Relaxed surfaces of HfF4 (I4/mmm)

Miller indices refer to the conventional cell with roughly a = 4.1 Å, c = 7.9 Å. A slab's termination, or an adsorbate's site, needn't be the most stable one. Unless it was free, the lattice is the bulk crystal's, which may come from another functional.

A (001) slab (16 F and 4 Hf atoms), relaxed in r2SCAN+rVV10:
20
Lattice="4.0979 0 0 0 4.0979 0 0 0 30.371" pbc="T T F"
F 0 0 7.562
F 2.049 0 9.418
F 0 2.049 9.418
Hf 0 0 9.46
F 2.049 2.049 11.32
F 0 0 11.414
F 2.049 0 13.273
F 0 2.049 13.273
Hf 2.049 2.049 13.264
F 0 0 15.171
F 2.049 2.049 15.2
Hf 0 0 17.107
F 2.049 0 17.098
F 0 2.049 17.098
F 2.049 2.049 18.957
F 0 0 19.051
Hf 2.049 2.049 20.911
F 2.049 0 20.953
F 0 2.049 20.953
F 2.049 2.049 22.809

A (102) slab (64 F and 16 Hf atoms), relaxed in r2SCAN+rVV10 with the first 30 atoms held:
80
Lattice="8.1957 0 0 0 11.22 0 0 0 26.2279" pbc="T T F"
F 0 1.12 11.715
Hf 2.049 1.12 11.715
F 4.098 1.12 11.715
Hf 6.147 1.12 11.715
F 0 3.91 11.698
F 4.098 3.91 11.698
F 0 6.73 11.715
F 4.098 6.73 11.715
F 0 9.551 11.731
F 4.098 9.551 11.731
F 2.049 2.444 13.131
F 6.147 2.444 13.131
Hf 0 5.233 13.114
F 2.049 5.233 13.114
Hf 4.098 5.233 13.114
F 6.147 5.233 13.114
F 2.049 8.023 13.097
F 6.147 8.023 13.097
F 2.049 10.843 13.114
F 6.147 10.843 13.114
F 0 0.916 14.497
F 4.098 0.916 14.497
F 0 3.737 14.513
F 4.098 3.737 14.513
F 0 6.557 14.53
F 4.098 6.557 14.53
F 0 9.347 14.513
Hf 2.049 9.347 14.513
F 4.098 9.347 14.513
Hf 6.147 9.347 14.513
F 6.766 10.316 6.389
F 6.18 4.421 6.87
F 2.269 5.152 7.199
F 4.336 0.352 7.337
F 1.932 2.314 7.727
Hf 5.973 10.923 7.965
F 6.571 1.656 8.05
Hf 6.285 3.804 8.632
F 4.245 3.551 8.71
Hf 2.197 3.974 8.659
F 0.09 3.858 8.756
F 4.724 9.446 8.787
F 3.988 6.847 8.94
F 0.086 6.947 8.861
F 7.552 9.643 8.92
F 6.148 5.298 9.777
F 5.997 11.199 10.071
F 2.082 5.198 10.178
F 2.029 8.312 10.215
F 2.101 2.515 10.321
Hf 4.077 8.189 10.295
Hf 8.153 8.227 10.272
F 2.056 10.986 10.319
F 6.181 2.574 10.367
F 6.124 8.01 10.447
F 2.026 2.456 15.781
Hf 8.175 2.278 15.933
F 2.083 7.893 15.861
F 6.199 7.952 15.907
F 6.154 10.701 15.909
Hf 4.055 2.24 15.956
F 6.127 2.155 16.013
F 6.18 5.268 16.05
F 1.9 10.488 16.157
F 2.05 5.169 16.451
F 3.454 0.823 17.308
F 8.085 3.62 17.288
F 0.626 1.021 17.441
F 4.184 3.52 17.367
F 4.188 6.609 17.472
F 0.147 6.915 17.518
Hf 6.295 6.493 17.569
Hf 2.187 6.663 17.596
F 2.474 8.811 18.178
Hf 1.875 10.764 18.263
F 6.03 8.153 18.501
F 0.238 10.115 18.891
F 6.367 5.315 19.029
F 2.082 6.045 19.358
F 2.668 0.151 19.839

A (213) slab (64 F and 16 Hf atoms), relaxed in r2SCAN+rVV10 with the first 28 atoms held:
80
Lattice="9.1631 0 0 -1.8326 9.4311 0 0 0 26.9121" pbc="T T F"
F 1.833 0.562 11.608
F 0.916 5.277 11.608
F 2.749 3.205 11.967
Hf 7.33 3.205 11.967
F 1.833 7.921 11.967
Hf 6.414 7.921 11.967
F 4.582 1.133 12.326
F 3.665 5.848 12.326
F 5.498 3.739 12.712
F 4.582 8.455 12.712
F 7.33 1.63 13.097
F 6.414 6.346 13.097
Hf 3.665 4.273 13.456
F 8.247 4.273 13.456
Hf 2.749 8.989 13.456
F 7.33 8.989 13.456
F 0.916 2.201 13.815
F 0 6.917 13.815
F 2.749 0.092 14.201
F 1.833 4.808 14.201
F 3.665 2.698 14.586
F 2.749 7.414 14.586
Hf 0.916 0.626 14.945
F 5.498 0.626 14.945
Hf 0 5.342 14.945
F 4.582 5.342 14.945
F 6.414 3.269 15.304
F 5.498 7.985 15.304
F 8.227 0.385 6.555
F 4.673 2.439 7.061
F 3.553 5.571 7.291
F 5.987 4.612 8.075
F 5.086 7.762 8.123
Hf 8.064 0.202 8.407
F 7.513 2.364 8.401
F 5.985 0.574 8.63
Hf 5.509 2.616 8.722
F 7.453 8.19 8.678
Hf 4.585 5.941 8.797
F 0.077 5.923 8.91
F 0.636 1.25 9.036
F 1.839 3.741 9.411
F 1.057 8.546 9.523
F 3.731 1.784 9.564
F 2.88 6.458 9.745
F 4.492 4.145 9.829
Hf 1.896 2.103 10.416
Hf 0.885 6.805 10.357
F 5.517 6.829 10.504
F 6.243 2.156 10.642
F 7.162 4.625 10.648
F 6.104 9.425 10.603
F -0.027 2.627 11.186
F -0.96 7.415 11.208
F 8.273 1.204 15.726
F 7.374 5.848 15.704
F 2.004 1.675 16.27
F 0.31 3.837 16.31
F -0.748 8.637 16.264
F 0.898 6.433 16.408
Hf 6.351 1.729 16.496
Hf 5.529 6.458 16.555
F 1.922 9.117 17.083
F 3.534 6.805 17.168
F 4.516 2.047 17.348
F 5.357 4.716 17.389
F 6.408 0.09 17.501
F 7.611 2.581 17.876
F 6.337 7.34 18.002
Hf 1.829 7.321 18.115
Hf 2.738 1.215 18.19
F 8.124 5.072 18.234
F 2.262 3.257 18.283
F 0.734 1.467 18.511
Hf 0.183 3.629 18.505
F 1.329 5.5 18.789
F 0.428 8.65 18.837
F 2.861 7.691 19.621
F 3.573 1.392 19.852
F 0.02 3.446 20.357

A (105) slab (64 F and 16 Hf atoms), relaxed in r2SCAN+rVV10 with the first 26 atoms held:
80
Lattice="8.1957 0 0 -2.0489 10.9377 0 0 0 26.4837" pbc="T T F"
F 2.049 7.778 11.469
F 6.147 7.778 11.469
F 2.049 1.342 11.806
F 6.147 1.342 11.806
F 0 5.843 12.144
F 4.098 5.843 12.144
Hf 0 10.361 12.524
F 2.049 10.361 12.524
Hf 4.098 10.361 12.524
F 6.147 10.361 12.524
F 2.049 3.94 12.904
F 6.147 3.94 12.904
F 0 8.442 13.242
F 4.098 8.442 13.242
F 0 2.005 13.579
F 4.098 2.005 13.579
Hf 0 6.522 13.96
F 2.049 6.522 13.96
Hf 4.098 6.522 13.96
F 6.147 6.522 13.96
F 2.049 0.102 14.34
F 6.147 0.102 14.34
F 0 4.603 14.677
F 4.098 4.603 14.677
F 2.049 9.105 15.015
F 6.147 9.105 15.015
F -1.079 10.557 6.621
F 4.986 1.162 7.087
F 6.043 6.495 7.859
F 2.033 6.373 7.975
F 5.018 10.796 8.209
F 3.045 0.102 8.285
F 0.343 8.61 8.442
Hf -0.898 10.365 8.469
Hf 5.158 0.252 8.716
F 2.702 9.133 8.844
F 6.09 8.826 9.073
F 2.438 2.867 9.274
F 6.034 2.141 9.387
Hf 1.704 7.391 9.518
F 0.704 0.904 9.628
Hf 5.881 6.936 9.695
F 3.884 7.027 9.714
F -0.23 6.706 9.811
F 5.955 4.927 10.133
F 4.215 0.752 10.355
F 1.883 5.268 10.39
F -0.069 9.745 10.625
F 4.214 10.075 10.581
F -0.151 3.267 10.942
Hf 1.902 3.37 11.027
Hf 5.974 3.204 11.14
F 4.006 3.365 11.194
F 2.141 2.58 15.29
Hf 0.172 2.742 15.344
Hf 4.245 2.575 15.456
F 6.298 2.679 15.541
F -0.116 6.808 15.903
F 4.166 7.138 15.858
F 4.263 0.678 16.094
F 1.931 5.194 16.128
F 0.192 1.018 16.351
F 4.328 10.177 16.672
Hf -1.783 9.947 16.788
F 0.214 9.857 16.77
F 5.443 5.041 16.856
Hf 2.394 9.492 16.966
F 0.113 3.805 17.097
F 3.709 3.078 17.21
F 6.204 8.057 17.41
F 1.396 7.75 17.64
Hf 0.989 5.694 17.768
Hf 4.995 6.519 18.015
F 3.755 8.273 18.042
F 3.102 5.844 18.198
F -0.92 6.087 18.275
F 2.065 10.51 18.509
F -1.945 10.388 18.624
F 1.16 4.783 19.396
F 5.177 6.326 19.863
